Relaxed point defects in Pr5As2O10Cl (C2/m)

Each is one defect in a periodic cell, named by the atoms that it adds and removes. Nearby atoms may have rearranged, and its site needn't be the most stable one. Unless it was free, the lattice is the bulk crystal's, which may come from another functional.

One interstitial Cl atom (As8Cl5O40Pr20, charge -1), loosely relaxed in r2SCAN:
73
Lattice="4.1287 -5.7384 -8.1793 4.1287 5.7384 -8.1793 8.4781 0 8.1473" pbc="T T T"
As 9.352 -0.026 -13.197
O 11.121 0.081 -13.239
Cl 6.961 0.971 -11.725
Pr 11.551 0.031 -10.652
Pr 5.325 2.942 -10.497
O 9.561 -1.513 -10.212
O 9.594 1.603 -10.158
Pr 7.845 0.019 -9.16
O 12.238 -1.444 -9.03
O 12.267 1.411 -8.964
O 5.928 -4.324 -8.922
O 5.987 -1.507 -8.946
O 5.985 1.468 -8.752
O 5.883 4.3 -8.729
Pr 4.149 -0.032 -8.204
Pr 16.674 -0.014 -8.226
Pr 10.47 2.861 -8.17
O 8.528 -1.465 -7.429
O 8.607 1.382 -7.405
Pr 12.973 -0.091 -7.264
Pr 6.687 -2.955 -7.171
Pr 6.705 2.851 -7.034
O 11.192 -1.631 -6.265
O 4.846 -4.428 -6.171
O 4.946 -1.374 -6.185
O 11.289 1.488 -6.189
O 4.839 4.381 -6.155
O 4.874 1.279 -6.108
Pr 2.935 -2.863 -5.779
Pr 9.267 -0.055 -5.756
As 11.659 -3.028 -5.21
As 5.254 -0.067 -4.983
As 11.57 2.823 -5
O 7.017 0.023 -4.939
O 13.33 2.936 -4.916
Cl 13.817 -1.051 -4.692
Cl 8.315 2.941 -4.252
Cl 8.448 -2.744 -3.963
O 3.367 2.883 -3.315
As 11.457 0.031 -3.216
As 5.122 2.909 -3.238
As 5.069 -2.744 -3.065
O 9.697 0.21 -3.141
O 3.457 -2.166 -2.681
Pr 13.748 -2.925 -2.451
Pr 7.491 0.028 -2.385
O 11.771 -1.332 -2.067
O 11.935 1.336 -2.093
O 5.469 1.539 -2.112
O 11.796 4.424 -2.142
O 11.737 -4.398 -2.043
O 5.765 -1.504 -1.988
Pr 3.644 -0.108 -1.189
Pr 9.991 2.817 -1.221
Pr 9.989 -2.841 -1.056
O 8.196 -1.387 -0.653
O 8.117 1.441 -0.668
Pr 6.207 2.827 -0.067
O 10.823 1.391 0.459
O 10.732 4.221 0.506
O 4.422 -1.489 0.589
O 4.36 1.343 0.581
O 10.687 -4.285 0.719
O 10.752 -1.447 0.712
Pr 8.903 0.069 1.1
O 7.083 -1.571 2.034
O 6.751 1.467 1.951
Pr 11.375 2.771 2.24
Pr 5.055 -0.094 2.317
O 9.093 2.174 2.392
Cl 10.475 0.116 4.185
O 5.527 -0.019 4.877
As 7.291 0.043 4.922

One interstitial Pr atom (As8Cl4O40Pr21, charge +3), loosely relaxed in r2SCAN:
73
Lattice="4.1287 -5.7384 -8.1793 4.1287 5.7384 -8.1793 8.4781 0 8.1473" pbc="T T T"
As 9.429 0.06 -13.137
O 11.188 0.174 -13.057
Cl 6.225 -0.157 -12.022
Pr 11.657 0.092 -10.523
O 9.61 -1.503 -10.216
O 9.696 1.547 -10.198
Pr 7.76 0.056 -9.334
O 5.965 4.353 -8.959
O 5.933 1.503 -8.927
O 5.878 -4.261 -8.841
O 5.89 -1.41 -8.848
O 12.335 1.324 -8.652
Pr 10.154 -2.803 -8.218
Pr 16.694 -0.018 -8.154
Pr 10.367 2.871 -8.22
O 8.523 1.418 -7.575
O 8.501 -1.398 -7.525
Pr 6.718 2.938 -7.241
Pr 6.614 -2.835 -7.119
O 14.864 -1.235 -7.008
Pr 13.153 0.51 -6.618
O 11.337 -1.499 -6.265
O 4.906 -4.367 -6.117
O 4.914 -1.243 -6.138
O 5.082 1.396 -6.144
O 11.005 1.62 -6.105
O 5.056 4.453 -6.147
Pr 9.156 0.058 -5.85
Pr 3.078 -2.746 -5.71
Pr 3.252 2.924 -5.488
O 13.277 2.626 -5.174
As 11.485 -2.837 -4.997
As 5.285 0.059 -4.957
As 11.526 2.927 -5.042
O 13.266 -2.882 -4.904
O 7.035 -0.122 -4.848
Cl 8.194 2.896 -4.609
Cl 8.486 -2.864 -3.674
O 9.732 0.363 -3.372
As 11.502 0.03 -3.254
O 9.707 5.414 -3.333
O 3.437 -2.972 -3.207
As 5.206 -2.877 -3.194
As 5.197 2.841 -3.12
O 3.427 2.623 -2.989
Pr 13.803 2.903 -2.458
Pr 13.719 -2.835 -2.377
Pr 7.544 -0.136 -2.365
Pr 9.816 2.804 -2.383
O 11.705 -4.449 -2.051
O 5.496 -1.523 -2.051
O 11.69 -1.287 -2.084
O 11.821 1.386 -2.113
O 5.708 1.531 -2.003
O 11.739 4.336 -2.021
Pr 3.654 0.067 -1.172
Pr 10.033 -2.901 -1.05
O 8.25 4.038 -1.106
O 8.568 1.314 -0.81
O 8.157 -1.496 -0.631
Pr 12.576 0.123 -0.001
O 4.458 -1.331 0.603
O 4.371 1.475 0.639
O 10.852 -4.172 0.746
O 10.807 -1.435 0.653
Pr 9.137 3.003 0.737
Pr 8.973 -0.204 1.107
O 10.82 1.494 1.076
O 7.153 1.62 1.899
O 7.078 -1.485 2.03
Pr 5.073 0.03 2.326
Cl 10.472 -0.261 4.011
As 7.345 -0.053 4.976

One interstitial Pr atom (As8Cl4O40Pr21, charge +2, atomic moments summing to 0.6 μB), loosely relaxed in r2SCAN:
73
Lattice="4.1287 -5.7384 -8.1793 4.1287 5.7384 -8.1793 8.4781 0 8.1473" pbc="T T T"
As 9.41 0.036 -13.109
O 11.171 0.155 -13.047
Cl 6.214 -0.205 -11.991
Pr 11.677 0.073 -10.512
O 9.589 -1.492 -10.224
O 9.702 1.555 -10.203
Pr 7.749 0.064 -9.332
O 5.936 1.523 -8.913
O 5.979 4.353 -8.933
O 5.872 -4.271 -8.79
O 5.867 -1.399 -8.835
O 12.334 1.355 -8.677
Pr 10.126 -2.718 -8.189
Pr 16.657 -0.032 -8.11
O 8.546 1.431 -7.594
O 8.415 -1.383 -7.533
Pr 6.737 2.935 -7.208
Pr 6.586 -2.823 -7.094
O 14.816 -1.233 -6.942
O 11.302 -1.146 -6.735
Pr 13.071 0.531 -6.585
O 5.075 1.389 -6.154
O 4.881 -4.383 -6.077
O 4.893 -1.243 -6.128
O 11.002 1.741 -6.087
O 5.035 4.427 -6.118
Pr 9.28 0.036 -5.9
Pr 3.053 -2.743 -5.713
Pr 3.2 2.888 -5.477
O 13.273 2.682 -5.137
As 5.325 0.057 -4.964
As 11.529 3.037 -5.02
O 7.071 -0.148 -4.901
As 11.498 -3.254 -4.775
O 13.272 -3.025 -4.85
Cl 8.196 2.895 -4.605
Cl 8.488 -2.893 -3.696
O 9.754 0.323 -3.395
As 11.52 -0.033 -3.311
O 9.739 5.453 -3.34
O 3.432 -2.997 -3.205
As 5.201 -2.873 -3.194
As 5.198 2.827 -3.107
O 3.434 2.582 -2.955
Pr 13.793 2.925 -2.452
Pr 7.554 -0.108 -2.4
Pr 9.859 2.756 -2.38
Pr 13.744 -2.86 -2.334
O 11.878 1.318 -2.167
O 5.486 -1.511 -2.056
O 11.699 -1.352 -2.144
O 11.743 -4.495 -1.963
O 5.726 1.537 -1.983
O 11.724 4.305 -1.947
O 8.284 3.978 -1.227
Pr 3.652 0.101 -1.139
Pr 10.037 -2.923 -1.044
O 8.608 1.313 -0.825
O 8.163 -1.48 -0.674
Pr 6.249 -2.846 -0.051
Pr 12.576 0.13 -0.011
O 10.821 -1.423 0.628
O 4.463 -1.318 0.612
O 4.354 1.501 0.681
O 10.845 -4.17 0.761
Pr 9.015 3.096 0.766
Pr 8.991 -0.153 1.046
O 10.802 1.535 1.04
O 7.149 1.617 1.819
O 7.104 -1.399 2.022
Pr 5.068 0.042 2.337
Cl 10.531 -0.25 4.023
As 7.372 -0.055 5.008

One interstitial As atom (As9Cl4O40Pr20, charge +5), relaxed in r2SCAN:
73
Lattice="4.1287 -5.7384 -8.1793 4.1287 5.7384 -8.1793 8.4781 0 8.1473" pbc="T T T"
As 9.313 0.062 -13.079
O 11.072 0.181 -12.914
Pr 5.407 2.885 -10.612
Pr 11.665 0.058 -10.479
O 9.685 1.529 -10.228
O 9.853 -1.551 -10.096
Pr 7.825 -0.036 -9.295
O 6.01 1.448 -8.944
O 5.966 4.309 -8.898
O 5.853 -4.293 -8.813
O 5.875 -1.449 -8.841
O 12.274 1.416 -8.737
Pr 16.713 -0.019 -8.175
Pr 10.33 2.887 -8.203
Pr 10.191 -2.932 -8.045
O 8.491 -1.438 -7.476
O 8.539 1.375 -7.549
Pr 6.696 2.859 -7.186
Pr 6.603 -2.859 -7.069
O 14.688 -1.396 -6.993
Pr 13.058 0.387 -6.8
O 11.237 -1.571 -6.209
O 4.882 -1.261 -6.181
O 4.89 1.367 -6.168
O 4.856 -4.39 -6.094
O 11.031 1.578 -6.098
O 4.96 4.433 -6.098
Pr 3.006 -2.735 -5.765
Pr 9.147 0.022 -5.804
Pr 3.249 2.924 -5.421
O 13.276 2.713 -5.15
As 11.671 -2.911 -5.146
As 5.205 0.016 -4.98
As 11.524 2.9 -5.035
O 6.967 -0.09 -4.88
Cl 8.181 2.873 -4.449
Cl 14.498 -0.428 -4.023
Cl 8.726 -2.733 -3.759
O 3.466 -2.896 -3.309
As 11.439 -0.09 -3.301
As 5.244 -2.881 -3.224
O 9.697 5.329 -3.227
O 9.696 0.419 -3.143
As 5.269 2.856 -3.042
O 3.491 2.828 -2.915
Pr 7.456 -0.091 -2.415
Pr 13.712 -2.881 -2.315
O 12.014 1.307 -2.344
Pr 10.083 2.775 -2.341
O 5.512 -1.535 -2.06
O 11.875 4.363 -2.081
O 11.66 -4.432 -2.008
O 11.708 -1.316 -2.041
O 5.705 1.507 -1.931
Pr 3.658 0.02 -1.098
Pr 9.98 -2.78 -0.999
O 8.099 -1.29 -0.597
O 8.747 4.215 -0.559
O 8.437 1.759 -0.291
Pr 12.626 0.086 -0.117
O 10.94 2.08 0.13
As 9.532 3.032 0.497
O 4.396 -1.398 0.643
O 10.793 -4.193 0.726
O 10.712 -1.25 0.727
O 4.315 1.407 0.699
Pr 8.81 -0.089 1.279
O 7.022 -1.509 2.048
O 6.78 1.514 2.162
O 9.206 2.441 2.177
Pr 4.942 -0.067 2.426
Cl 10.468 0.198 3.964
As 7.324 -0.003 4.986

One interstitial As atom (As9Cl4O40Pr20, charge +3), loosely relaxed in r2SCAN:
73
Lattice="4.1287 -5.7384 -8.1793 4.1287 5.7384 -8.1793 8.4781 0 8.1473" pbc="T T T"
Pr 8.231 -0.004 -16.299
As 9.367 0.066 -13.092
O 11.132 0.117 -12.998
Cl 6.199 -0.068 -12.056
Pr 5.366 2.855 -10.582
Pr 11.721 0.04 -10.479
O 9.847 -1.564 -10.164
O 9.691 1.524 -10.226
Pr 7.842 -0.038 -9.318
O 5.908 -1.44 -8.855
O 6.005 1.456 -8.9
O 5.958 4.29 -8.867
O 5.907 -4.313 -8.821
O 12.269 1.349 -8.65
Pr 4.175 0.039 -8.254
Pr 10.354 2.876 -8.195
O 8.538 1.385 -7.57
O 8.555 -1.453 -7.538
Pr 6.665 -2.86 -7.114
Pr 6.704 2.864 -7.14
O 14.636 -1.303 -6.998
Pr 13.056 0.497 -6.609
O 11.234 -1.459 -6.203
O 4.912 -1.279 -6.202
O 4.84 1.363 -6.182
O 4.894 -4.367 -6.1
O 4.91 4.435 -6.088
O 10.986 1.665 -6.044
Pr 2.999 -2.685 -5.752
Pr 9.183 0.018 -5.848
Pr 3.107 2.91 -5.462
O 13.266 2.636 -5.12
As 11.549 -2.816 -5.001
As 5.225 0.02 -5.013
O 6.989 -0.034 -4.993
As 11.529 3.007 -5.011
O 13.333 -2.912 -4.868
Cl 8.238 2.882 -4.443
Cl 8.452 -2.879 -3.681
O 3.433 -2.858 -3.259
As 11.529 -0.126 -3.31
O 9.766 0.254 -3.279
As 5.207 -2.875 -3.199
As 5.237 2.841 -3.105
O 3.449 2.893 -3.024
Pr 7.434 -0.127 -2.461
Pr 13.725 -2.898 -2.376
O 11.98 1.251 -2.239
Pr 9.976 2.571 -2.196
O 11.755 -1.372 -2.061
O 11.734 -4.464 -1.994
O 5.471 -1.547 -2.013
O 5.538 1.484 -1.992
O 11.79 4.31 -1.971
Pr 3.684 -0.003 -1.051
Pr 9.993 -2.854 -1.03
O 8.195 1.403 -0.923
O 8.758 4.127 -0.832
O 8.118 -1.429 -0.68
Pr 6.21 2.797 0.049
O 10.651 1.996 0.307
O 10.729 -1.283 0.64
As 9.304 3.209 0.639
O 4.419 -1.398 0.696
O 4.417 1.429 0.703
O 10.805 -4.169 0.76
Pr 8.844 0.057 0.952
O 7.122 -1.444 1.998
O 7.028 1.551 2.06
Pr 5.066 -0.007 2.424
Cl 10.544 0 3.727
O 5.604 -0.23 4.891
As 7.372 -0.079 5.031

One interstitial As atom (As9Cl4O40Pr20, charge +4, atomic moments summing to 0.8 μB), loosely relaxed in r2SCAN:
73
Lattice="4.1287 -5.7384 -8.1793 4.1287 5.7384 -8.1793 8.4781 0 8.1473" pbc="T T T"
Pr 8.25 0.017 -16.31
As 9.355 0.071 -13.098
O 11.119 0.121 -12.989
Cl 6.157 -0.105 -12.041
Pr 5.361 2.854 -10.589
Pr 11.69 0.08 -10.489
O 9.857 -1.561 -10.166
O 9.688 1.533 -10.225
Pr 7.844 -0.037 -9.324
O 5.914 -1.462 -8.874
O 6.009 1.447 -8.912
O 5.955 4.291 -8.879
O 5.894 -4.307 -8.847
O 12.271 1.365 -8.657
Pr 4.206 0.008 -8.266
Pr 10.349 2.882 -8.192
O 8.534 1.38 -7.566
O 8.563 -1.456 -7.523
Pr 6.699 2.865 -7.152
Pr 6.663 -2.872 -7.12
O 14.626 -1.274 -6.942
Pr 13.059 0.557 -6.602
O 11.399 -1.514 -6.299
O 4.931 -1.283 -6.208
O 4.85 1.355 -6.192
O 4.897 -4.363 -6.106
O 4.91 4.439 -6.1
O 10.976 1.668 -6.04
Pr 9.174 0.029 -5.854
Pr 3.009 -2.675 -5.749
Pr 3.164 2.903 -5.44
O 13.26 2.657 -5.124
O 13.347 -2.988 -5.027
As 11.578 -2.828 -5.045
As 5.236 0.013 -5.013
O 6.999 -0.039 -4.973
As 11.518 3.012 -5.008
Cl 8.218 2.863 -4.453
Cl 8.49 -2.904 -3.682
O 3.436 -2.86 -3.257
As 11.504 -0.102 -3.299
O 9.741 0.274 -3.258
As 5.208 -2.867 -3.204
O 9.704 5.411 -3.248
As 5.246 2.85 -3.11
O 3.456 2.888 -3.016
Pr 13.729 -2.906 -2.403
Pr 7.442 -0.104 -2.433
O 11.94 1.267 -2.21
Pr 9.953 2.609 -2.225
O 11.758 -1.373 -2.084
O 11.714 -4.467 -2.019
O 5.484 -1.54 -2.02
O 5.554 1.486 -2.007
O 11.776 4.298 -1.944
Pr 3.673 -0.014 -1.08
Pr 9.999 -2.841 -1.03
O 8.201 1.451 -0.845
O 8.12 -1.415 -0.669
O 8.751 4.132 -0.75
Pr 6.169 2.772 0.023
O 10.596 2.017 0.392
O 10.743 -1.267 0.646
O 4.411 -1.398 0.687
O 4.4 1.41 0.69
As 9.352 3.265 0.661
O 10.817 -4.154 0.754
Pr 8.843 0.028 0.99
O 7.102 -1.441 2.005
O 7.02 1.557 2.047
Pr 5.043 -0.022 2.422
Cl 10.54 -0.01 3.798
As 7.344 -0.107 5.042

O in place of one Cl atom (As8Cl3O41Pr20, charge -1), loosely relaxed in r2SCAN:
72
Lattice="4.1287 -5.7384 -8.1793 4.1287 5.7384 -8.1793 8.4781 0 8.1473" pbc="T T T"
As 9.325 -0.093 -13.17
O 11.078 -0.112 -12.986
O 7.569 -2.565 -11.371
Pr 5.341 -2.946 -10.565
Pr 11.689 -0.039 -10.465
O 9.754 -1.545 -10.163
O 9.668 1.508 -10.225
Pr 7.893 -0.08 -9.249
O 6 1.353 -9.034
O 5.961 4.189 -9.018
O 6.016 -1.511 -8.866
O 6 -4.336 -8.838
O 12.336 -1.437 -8.758
O 12.3 1.413 -8.795
Pr 10.415 2.852 -8.191
Pr 4.154 5.644 -8.225
O 8.585 -1.437 -7.485
O 8.569 1.376 -7.511
Pr 6.666 2.813 -7.277
Pr 6.72 -2.908 -7.094
Pr 13.135 0.078 -6.858
O 4.946 -4.495 -6.152
O 4.954 1.287 -6.204
O 11.236 1.611 -6.154
O 4.96 4.32 -6.192
O 11.183 -1.524 -6.122
O 4.959 -1.373 -6.147
Pr 9.257 -0.02 -5.779
Pr 2.982 2.789 -5.749
As 11.671 3.013 -5.102
As 11.583 -2.844 -4.967
As 5.279 -0.033 -5.009
O 13.36 -2.655 -4.937
O 7.049 0.015 -4.927
O 14.055 1.212 -4.706
Cl 8.358 -2.944 -4.347
Cl 2.166 0.298 -3.914
Cl 8.538 2.778 -3.809
As 5.221 -2.877 -3.203
O 3.466 -2.834 -3.241
O 9.72 -0.211 -3.227
As 11.49 -0.07 -3.23
As 5.208 2.912 -3.167
Pr 13.766 2.642 -2.66
Pr 7.508 0.002 -2.374
O 11.894 -4.476 -2.098
O 11.916 -1.402 -2.094
O 5.561 -1.539 -2.026
O 11.754 1.253 -2.041
O 5.466 1.543 -2.043
O 11.768 4.326 -2.05
Pr 10.037 -2.922 -1.142
Pr 3.692 -0.06 -1.106
Pr 10.008 2.847 -0.986
O 8.167 -1.46 -0.682
O 8.146 1.373 -0.666
Pr 12.605 -0.085 -0.039
Pr 6.356 2.841 0.046
O 10.812 -4.348 0.543
O 10.817 -1.519 0.544
O 4.333 -1.43 0.669
O 4.457 1.389 0.664
O 10.74 1.38 0.736
O 10.801 4.249 0.772
Pr 8.923 -0.139 1.117
O 6.774 -1.505 2.005
O 7.164 1.537 2.071
Pr 11.333 -3.03 2.379
Pr 5.016 0.024 2.41
O 9.134 -2.082 2.674
O 5.602 0.077 4.935
As 7.366 -0.08 4.953

O in place of one Pr atom (As8Cl4O41Pr19, charge +1), loosely relaxed in r2SCAN:
72
Lattice="4.1287 -5.7384 -8.1793 4.1287 5.7384 -8.1793 8.4781 0 8.1473" pbc="T T T"
As 9.19 -0.001 -13.427
O 10.63 -0.012 -12.669
Cl 7.258 -0.006 -12.258
O 13.88 -0.061 -10.616
Pr 11.595 0.008 -10.496
O 9.56 -1.553 -10.176
O 9.561 1.558 -10.18
Pr 7.906 0.001 -9.13
O 6.018 -1.45 -8.874
O 6.021 1.453 -8.866
O 6.007 4.294 -8.852
O 5.996 -4.291 -8.847
O 12.199 -1.429 -8.751
O 12.208 1.44 -8.755
O 8.576 -1.497 -7.43
O 8.577 1.504 -7.434
Pr 6.703 -2.832 -7.121
Pr 13 0.006 -7.07
Pr 6.711 2.848 -7.118
O 4.818 -4.368 -6.194
O 4.899 -1.34 -6.182
O 4.91 1.345 -6.175
O 4.814 4.373 -6.204
O 11.152 -1.448 -6.089
O 11.153 1.46 -6.09
Pr 9.255 0.008 -5.731
As 11.644 -2.792 -5.005
As 5.224 -0.002 -5.019
O 6.979 -0.02 -4.983
As 11.646 2.802 -5.004
O 13.409 -2.391 -4.864
O 13.408 2.392 -4.866
Cl 8.357 -2.924 -3.864
Cl 8.331 2.861 -3.91
O 9.79 -0.007 -3.306
As 5.17 -2.84 -3.165
O 3.396 -2.667 -3.228
As 11.549 0.002 -3.215
O 3.388 2.652 -3.21
As 5.161 2.847 -3.161
Pr 7.502 0.004 -2.461
Pr 13.776 -2.86 -2.416
Pr 13.785 2.853 -2.417
O 11.935 -4.39 -2.155
O 11.969 4.389 -2.155
O 5.513 -1.517 -2.005
O 11.842 -1.335 -2.045
O 11.838 1.34 -2.047
O 5.52 1.523 -2.005
Pr 3.607 0.006 -1.41
Pr 9.978 -2.928 -1.168
Pr 9.976 2.954 -1.182
O 8.181 -1.421 -0.819
O 8.186 1.436 -0.822
Pr 12.578 0.007 -0.056
Pr 6.398 -2.808 0.039
Pr 6.4 2.82 0.041
O 10.759 -4.284 0.631
O 10.748 -1.459 0.595
O 4.456 -1.163 0.608
O 4.45 1.18 0.608
O 10.749 1.472 0.594
O 10.753 4.294 0.63
Pr 8.868 0.006 0.944
O 4.335 0.008 1.484
O 7.544 -1.744 1.9
O 7.536 1.75 1.902
Pr 11.328 -2.783 2.317
Pr 11.331 2.79 2.317
Cl 10.332 -0.001 3.829
As 7.167 -0.009 4.967
Pr 8.386 0.001 7.959

O in place of one Pr atom (As8Cl4O41Pr19, charge +3, atomic moments summing to 1.7 μB), loosely relaxed in r2SCAN:
72
Lattice="4.1287 -5.7384 -8.1793 4.1287 5.7384 -8.1793 8.4781 0 8.1473" pbc="T T T"
As 9.22 0.02 -13.427
O 10.701 0.008 -12.736
Cl 7.294 0.101 -12.242
Pr 11.627 0.035 -10.525
Pr 5.329 2.827 -10.481
O 9.603 -1.534 -10.21
O 9.537 1.574 -10.201
Pr 7.902 -0.018 -9.137
O 6.05 -4.306 -8.928
O 5.996 -1.459 -8.914
O 12.191 -1.436 -8.771
O 6.009 1.412 -8.799
O 6.062 4.268 -8.773
O 12.206 1.42 -8.728
O 8.547 -1.521 -7.442
O 8.592 1.493 -7.44
Pr 6.651 -2.806 -7.171
Pr 13.022 -0.067 -7.078
Pr 6.687 2.758 -7.033
O 4.842 -4.363 -6.221
O 4.881 -1.357 -6.199
O 4.804 4.369 -6.156
O 11.121 -1.431 -6.115
O 4.886 1.321 -6.135
O 11.174 1.474 -6.049
Pr 9.225 -0.005 -5.729
As 11.638 2.843 -5.086
As 11.626 -2.768 -5.025
O 6.96 -0.072 -4.983
As 5.208 -0.04 -5.008
O 13.389 -2.347 -4.932
O 13.335 2.556 -4.78
Cl 8.468 2.787 -4.14
Cl 8.354 -3.005 -3.727
O 9.78 -0.047 -3.309
O 3.417 2.743 -3.278
O 3.389 -2.481 -3.154
As 11.538 -0.038 -3.219
As 5.157 -2.799 -3.148
As 5.182 2.833 -3.142
Pr 13.748 -2.864 -2.467
Pr 7.521 -0.02 -2.446
O 9.763 5.449 -2.448
O 12.052 4.38 -2.176
O 11.865 -4.404 -2.125
O 11.829 1.341 -2.099
O 5.545 -1.508 -1.958
O 11.82 -1.351 -2.018
O 5.454 1.509 -1.959
Pr 3.515 -0.066 -1.653
Pr 9.988 2.976 -1.227
Pr 9.987 -2.906 -1.111
O 8.179 1.456 -0.85
O 8.163 -1.412 -0.747
Pr 12.547 -0.001 -0.061
Pr 6.395 -2.864 -0.023
Pr 6.407 2.858 0.026
O 10.745 1.477 0.567
O 10.773 4.3 0.587
O 10.754 -4.282 0.699
O 10.721 -1.451 0.656
O 4.447 -1.137 0.707
O 4.416 1.074 0.68
Pr 8.868 0.068 0.95
O 4.658 -0.019 1.446
O 7.378 -1.649 1.935
O 7.48 1.755 1.899
Pr 11.344 -2.766 2.341
Pr 11.323 2.798 2.3
Cl 10.31 0.142 3.891
As 7.174 -0.038 4.979
Pr 8.403 0.005 7.975

O in place of one Pr atom (As8Cl4O41Pr19, charge -1), loosely relaxed in r2SCAN:
72
Lattice="4.1287 -5.7384 -8.1793 4.1287 5.7384 -8.1793 8.4781 0 8.1473" pbc="T T T"
As 9.363 0.094 -13.209
Cl 6.477 -0.083 -11.987
Pr 11.628 -0.021 -10.59
Pr 5.371 -2.828 -10.52
O 9.621 -1.573 -10.232
O 9.612 1.515 -10.228
Pr 7.856 -0.052 -9.21
O 6.011 1.438 -8.878
O 5.883 4.269 -8.884
O 6.049 -4.278 -8.777
O 5.967 -1.449 -8.767
O 12.227 -1.432 -8.803
O 12.202 1.372 -8.837
O 8.574 -1.604 -7.481
O 8.569 1.303 -7.467
Pr 6.759 2.846 -7.155
Pr 12.989 0.03 -7.094
Pr 6.625 -2.852 -7.005
O 4.723 -4.391 -6.165
O 4.852 1.365 -6.176
O 11.216 -1.519 -6.078
O 4.872 -1.3 -6.085
O 11.12 1.441 -6.132
O 4.991 4.443 -6.08
Pr 9.243 -0.103 -5.777
Pr 2.919 2.869 -5.775
O 7.056 -5.265 -5.11
As 11.626 -2.922 -4.998
As 5.208 0.082 -4.977
O 6.977 0.129 -4.993
As 11.578 2.813 -5.048
O 13.34 2.485 -4.925
O 13.384 -2.681 -4.838
Cl 8.359 -2.59 -3.992
Cl 8.347 3.153 -3.813
O 9.77 0.126 -3.31
As 5.172 -2.903 -3.24
O 3.403 -2.741 -3.235
As 11.533 0.03 -3.232
O 3.434 2.694 -3.23
As 5.194 2.74 -3.103
O 9.763 -5.376 -2.551
Pr 7.508 -0.019 -2.464
Pr 13.776 2.816 -2.444
O 5.588 -1.526 -2.192
O 12.076 -4.396 -2.083
O 11.817 -1.33 -2.089
O 11.826 4.4 -2.104
O 11.836 1.34 -2.021
O 5.462 1.489 -1.82
Pr 9.985 -2.99 -1.212
Pr 3.663 -0.132 -1.134
Pr 10.013 2.898 -1.106
O 8.197 -1.458 -0.838
O 8.201 1.405 -0.806
Pr 6.318 -2.865 -0.014
Pr 12.575 0.003 -0.026
Pr 6.425 2.824 0.055
O 4.4 -1.652 0.293
O 10.702 -4.291 0.607
O 10.77 -1.485 0.578
O 10.747 1.486 0.648
O 10.758 4.305 0.684
Pr 8.884 -0.046 0.954
O 4.256 1.156 1.053
O 3.77 0.033 1.819
O 7.439 -1.734 1.858
O 7.446 1.65 1.879
Pr 11.328 -2.825 2.329
Cl 10.367 -0.128 3.775
As 7.233 0.063 5.009
Pr 8.454 0.007 8.095

O in place of one Pr atom (As8Cl4O41Pr19, charge -3), loosely relaxed in r2SCAN:
72
Lattice="4.1287 -5.7384 -8.1793 4.1287 5.7384 -8.1793 8.4781 0 8.1473" pbc="T T T"
As 9.179 0.048 -13.161
O 10.884 0.028 -12.985
Cl 6.223 -0.042 -11.698
Pr 11.589 0.035 -10.652
Pr 5.39 2.838 -10.514
O 9.558 -1.5 -10.218
O 9.596 1.579 -10.203
Pr 7.844 0.027 -9.158
O 5.899 -4.252 -8.924
O 12.223 1.457 -8.854
O 5.982 -1.449 -8.793
O 12.151 -1.391 -8.832
O 6.004 1.504 -8.76
O 6.015 4.362 -8.85
Pr 4.146 0.051 -8.169
O 8.581 1.428 -7.473
O 8.566 -1.408 -7.42
Pr 12.946 0.026 -7.172
Pr 6.74 -2.941 -7.116
Pr 6.795 3.04 -7.025
O 8.887 4.017 -6.473
O 4.826 -4.35 -6.204
O 4.815 4.44 -6.203
O 11.161 -1.453 -6.119
O 4.868 -1.286 -6.137
O 4.923 1.382 -6.119
O 11.193 1.496 -6.092
Pr 9.24 0.044 -5.778
As 11.612 -2.825 -5.041
As 5.218 0.027 -4.977
O 6.989 -0.035 -4.955
As 11.674 2.885 -5.031
O 13.383 -2.58 -4.935
O 13.406 2.518 -4.801
Cl 8.428 -2.954 -3.798
Cl 8.315 2.758 -3.795
O 3.439 -2.723 -3.281
O 9.767 -0.017 -3.293
As 5.216 -2.839 -3.213
As 11.532 0.029 -3.223
O 3.4 2.684 -3.222
As 5.168 2.929 -3.233
Pr 7.524 0.048 -2.466
O 9.761 5.472 -2.485
Pr 13.774 -2.762 -2.43
O 5.61 1.577 -2.152
O 11.855 -4.365 -2.118
O 5.575 -1.476 -2.121
O 11.815 1.373 -2.061
O 12.044 4.403 -2.108
O 11.824 -1.297 -2.031
Pr 3.677 0.169 -1.264
Pr 9.951 3.032 -1.197
Pr 9.976 -2.874 -1.114
O 8.197 -1.361 -0.803
O 8.197 1.48 -0.799
Pr 12.595 -5.712 -0.081
Pr 6.267 2.828 0.018
Pr 6.341 -2.783 0.076
O 4.465 -1.391 0.291
O 4.348 1.529 0.363
O 10.784 -1.429 0.613
O 10.799 1.54 0.599
O 10.697 4.34 0.618
O 10.703 -4.257 0.658
Pr 8.917 0.082 0.947
O 7.714 -1.736 1.832
O 7.394 1.705 1.882
Pr 11.382 -2.809 2.337
Pr 11.408 2.894 2.313
Cl 10.369 0.018 3.76
As 7.217 -0.032 5.019
